Relaxed surfaces of HfAl39N40 (Cm)

Miller indices refer to the conventional cell with roughly a = 11.3 Å, b = 15.6 Å, c = 10.8 Å, beta = 118.5°. A slab's termination, or an adsorbate's site, needn't be the most stable one. Unless it was free, the lattice is the bulk crystal's, which may come from another functional.

A (010) slab (78 Al, 2 Hf and 80 N atoms, net moment 1.8 μB), relaxed in r2SCAN with the first 64 atoms held:
160
Lattice="10.8102 0 0 5.4026 9.9934 0 0 0 29.0861" pbc="T T F"
N 2.711 1.871 12.146
Al 2.705 4.988 12.101
Al 8.112 0.01 12.164
N 8.115 1.913 12.176
Al 4.501 2.49 12.173
Al 9.908 2.522 12.183
N 4.502 4.397 12.178
N 9.914 4.425 12.189
Al 8.125 5.007 12.177
N 8.11 6.917 12.176
N 13.506 6.896 12.175
Al 4.501 7.485 12.19
Al 9.908 7.508 12.163
N 9.914 9.41 12.167
N 15.309 9.386 12.217
Al 8.119 9.974 12.164
N 12.557 4.294 13.546
Al 5.408 0.002 13.726
N 5.409 1.904 13.725
N 10.794 1.884 13.733
Al 1.779 2.423 13.675
Al 7.214 2.497 13.733
N 7.223 4.404 13.719
Al 5.443 4.999 13.718
N 5.419 6.903 13.738
N 10.793 6.948 13.722
Al 7.218 7.503 13.736
Al 12.592 7.528 13.722
N 7.213 9.418 13.739
N 12.609 9.419 13.723
Al 5.399 9.987 13.747
Al 10.814 5.033 13.792
Al 2.71 0.023 15.294
N 8.095 1.89 15.294
N 2.698 1.97 15.294
Al 4.546 2.484 15.294
Al 9.892 2.481 15.294
N 4.628 4.385 15.294
N 9.855 4.365 15.294
Hf 13.381 4.925 15.294
Al 8.093 4.991 15.294
N 8.111 6.906 15.294
N 13.54 7.011 15.294
Al 4.541 7.519 15.294
Al 9.909 7.517 15.294
N 9.905 9.429 15.294
N 15.321 9.409 15.294
Al 13.509 9.982 15.294
Al 10.814 5.033 16.795
N 5.419 6.903 16.849
N 7.213 9.418 16.848
Al 5.399 9.987 16.84
Al 5.408 0.002 16.861
N 5.409 1.904 16.862
N 10.794 1.884 16.854
Al 1.779 2.423 16.913
Al 7.214 2.497 16.855
N 7.223 4.404 16.868
Al 5.443 4.999 16.869
N 10.793 6.948 16.866
Al 7.218 7.503 16.851
Al 12.592 7.528 16.866
N 12.609 9.419 16.864
N 12.557 4.294 17.041
Hf 5.367 9.887 7.264
N 5.421 1.872 7.543
N 10.829 1.86 7.537
N 12.606 4.36 7.518
N 7.264 9.329 7.501
N 7.193 4.391 7.553
N 5.431 6.927 7.569
N 10.826 6.861 7.553
N 12.605 9.366 7.56
Al 5.567 0.103 7.708
Al 1.65 2.594 7.706
Al 7.047 2.613 7.702
Al 5.569 5.138 7.713
Al 10.975 5.089 7.708
Al 7.128 7.542 7.684
Al 12.457 7.593 7.705
Al 4.497 2.499 9.013
Al 9.905 2.477 9.032
Al 2.713 4.987 8.995
Al 8.132 4.983 9.035
Al 9.909 7.494 9.029
Al 8.104 9.988 9.016
N 2.711 1.894 9.051
N 8.111 1.903 9.062
N 4.506 4.41 9.053
N 9.914 4.382 9.064
N 8.13 6.883 9.085
N 13.512 6.884 9.065
Al 4.484 7.477 9.071
N 9.903 9.399 9.066
N 15.268 9.37 9.1
Al 13.497 9.989 9.053
Al 5.406 0.016 10.629
N 5.402 1.923 10.617
N 10.802 1.905 10.628
Al 1.795 2.488 10.617
Al 7.206 2.51 10.638
N 7.219 4.412 10.628
N 12.619 4.395 10.574
Al 5.418 4.99 10.636
Al 10.818 4.996 10.639
N 5.4 6.894 10.642
N 10.808 6.905 10.623
Al 7.199 7.494 10.635
Al 12.601 7.498 10.631
N 7.205 9.395 10.611
N 12.603 9.406 10.635
Al 5.401 9.988 10.63
Al 8.123 0.012 18.4
N 2.708 1.88 18.441
N 8.108 1.916 18.411
Al 4.503 2.493 18.405
Al 9.907 2.523 18.39
N 4.516 4.406 18.413
N 9.924 4.43 18.393
Al 8.128 5.006 18.399
N 8.098 6.917 18.411
N 13.502 6.895 18.403
Al 4.5 7.492 18.391
Al 9.899 7.505 18.412
N 9.92 9.408 18.418
N 15.322 9.396 18.401
Al 8.119 9.978 18.412
Al 2.715 4.988 18.479
N 5.414 1.897 19.974
N 10.817 1.9 19.96
Al 1.793 2.484 20.033
Al 7.199 2.495 20.007
N 7.207 4.398 19.967
N 12.615 4.388 20.028
Al 5.424 4.987 20.017
Al 10.826 4.987 20.002
N 5.406 6.889 19.964
N 10.818 6.892 19.972
Al 7.191 7.485 20.011
Al 12.601 7.488 20.013
N 7.202 9.385 19.974
N 12.614 9.39 19.965
Al 5.419 9.988 19.998
Al 10.828 9.987 20.013
Al 2.871 0.088 21.326
Al 8.276 0.098 21.318
Al 4.347 2.591 21.329
Al 9.748 2.595 21.314
Al 8.273 5.092 21.32
Al 4.347 7.599 21.316
Al 9.75 7.587 21.325
Al 2.873 5.096 21.365
N 2.72 1.855 21.505
N 8.119 1.865 21.485
N 4.505 4.361 21.498
N 9.901 4.362 21.481
N 8.117 6.861 21.487
N 13.529 6.868 21.491
N 9.906 9.355 21.488
N 15.311 9.366 21.479

A (010) slab (78 Al, 2 Hf and 80 N atoms, net moment 2 μB), relaxed in r2SCAN:
160
Lattice="10.8102 0 0 5.4026 9.9934 0 0 0 29.1791" pbc="T T F"
Al 0.026 0.047 7.339
N 5.401 1.87 7.627
N 10.839 1.867 7.65
N 7.219 4.319 7.616
N 12.619 4.341 7.619
N 5.444 6.796 7.607
N 10.806 6.822 7.607
N 12.527 9.344 7.587
Al 12.424 7.575 7.745
N 7.159 9.376 7.654
Al 5.522 0.096 7.759
Al 1.646 2.569 7.799
Al 7.054 2.557 7.77
Al 5.59 5.042 7.772
Al 10.98 5.056 7.772
Al 7.033 7.608 7.77
Al 4.461 7.454 8.999
N 15.224 9.333 8.955
Al 13.477 9.968 9.026
N 8.113 1.878 9.143
Al 4.502 2.495 9.112
Al 9.893 2.504 9.052
N 9.906 4.395 9.145
Al 2.717 4.983 9.082
Al 8.127 4.981 9.078
N 8.115 6.876 9.119
N 13.494 6.877 9.112
Al 9.898 7.473 9.078
N 9.911 9.381 9.135
Al 8.14 9.99 9.054
N 2.723 1.894 9.165
N 4.509 4.398 9.152
Hf 5.407 9.918 10.609
N 5.409 1.907 10.708
N 10.808 1.975 10.711
Al 1.83 2.531 10.712
Al 7.207 2.504 10.703
N 7.214 4.422 10.698
N 12.626 4.42 10.696
Al 5.415 5.027 10.699
Al 10.815 4.997 10.704
N 10.804 6.905 10.695
N 5.4 6.98 10.684
Al 7.257 7.447 10.697
Al 12.608 7.493 10.688
N 7.358 9.355 10.71
N 12.626 9.402 10.689
Al 10.818 9.989 10.7
Al 4.518 2.512 12.249
Al 2.704 5.003 12.24
Al 9.923 7.495 12.25
Al 2.759 0.006 12.278
Al 8.067 0.006 12.263
N 2.717 1.91 12.263
N 8.112 1.91 12.261
Al 9.901 2.525 12.277
N 4.51 4.426 12.251
N 9.911 4.414 12.264
Al 8.113 4.996 12.253
N 8.123 6.895 12.268
N 13.505 6.902 12.252
Al 4.487 7.463 12.273
N 9.94 9.401 12.272
N 15.261 9.374 12.342
Al 5.414 0.01 13.824
N 5.41 1.917 13.814
N 10.816 1.91 13.819
Al 1.807 2.503 13.81
Al 7.208 2.506 13.817
N 7.208 4.408 13.81
N 12.615 4.405 13.792
Al 5.414 4.997 13.81
Al 10.817 5.006 13.81
N 5.412 6.901 13.817
N 10.817 6.906 13.815
Al 7.211 7.498 13.809
Al 12.609 7.503 13.807
N 7.209 9.406 13.81
N 12.605 9.406 13.826
Al 0.008 0.008 13.852
Al 2.709 5.005 15.327
Al 2.713 0 15.369
Al 8.116 0.009 15.369
N 2.711 1.904 15.362
N 8.116 1.909 15.364
Al 4.51 2.501 15.37
Al 9.908 2.506 15.372
N 4.508 4.41 15.369
N 9.903 4.409 15.353
Al 8.116 5.007 15.355
N 8.111 6.914 15.365
N 13.518 6.907 15.36
Al 4.509 7.499 15.369
Al 9.91 7.502 15.362
N 9.909 9.405 15.369
N 15.316 9.402 15.387
N 12.56 4.377 16.837
Al 0.003 0.006 16.939
Al 5.412 -0.001 16.926
N 5.421 1.898 16.911
N 10.803 1.905 16.927
Al 1.786 2.466 16.906
Al 7.221 2.498 16.93
N 7.239 4.404 16.907
Al 5.461 5.003 16.901
Al 10.769 5.002 16.916
N 5.418 6.907 16.917
N 10.813 6.907 16.918
Al 7.22 7.508 16.93
Al 12.602 7.522 16.902
N 7.212 9.423 16.928
N 12.612 9.411 16.915
Al 2.714 0.031 18.48
Al 8.114 0 18.475
N 8.103 1.909 18.484
N 2.698 1.984 18.495
Al 4.555 2.45 18.482
Al 9.907 2.496 18.491
N 4.656 4.358 18.469
N 9.924 4.406 18.49
Al 8.117 4.993 18.479
N 8.111 6.904 18.471
N 13.51 6.972 18.468
Al 4.531 7.528 18.467
Al 9.908 7.5 18.476
N 9.915 9.419 18.481
N 15.327 9.417 18.483
Hf 2.705 4.922 18.571
N 7.209 4.384 20.044
N 5.424 6.891 20.014
N 10.814 6.874 20.036
N 7.21 9.394 20.027
N 12.608 9.391 20.034
N 5.414 1.879 20.06
N 10.793 1.881 20.067
Al 7.197 2.477 20.101
Al 5.439 4.993 20.125
Al 7.203 7.492 20.067
Al 12.595 7.501 20.127
Al 5.419 9.979 20.097
Al 10.828 9.978 20.101
Al 1.76 2.457 20.18
N 12.522 4.336 20.224
Al 10.775 4.971 20.153
Al 2.889 0.046 21.407
Al 8.279 0.059 21.407
Al 4.332 2.611 21.409
Al 9.723 2.579 21.434
Al 8.223 5.093 21.42
Al 4.347 7.566 21.38
Al 9.755 7.554 21.409
N 4.458 4.38 21.525
N 13.54 6.863 21.53
N 2.743 1.799 21.572
N 8.105 1.826 21.572
N 9.826 4.347 21.592
N 8.103 6.867 21.552
N 9.921 9.316 21.563
N 15.321 9.338 21.56
Al 2.727 5.044 21.84
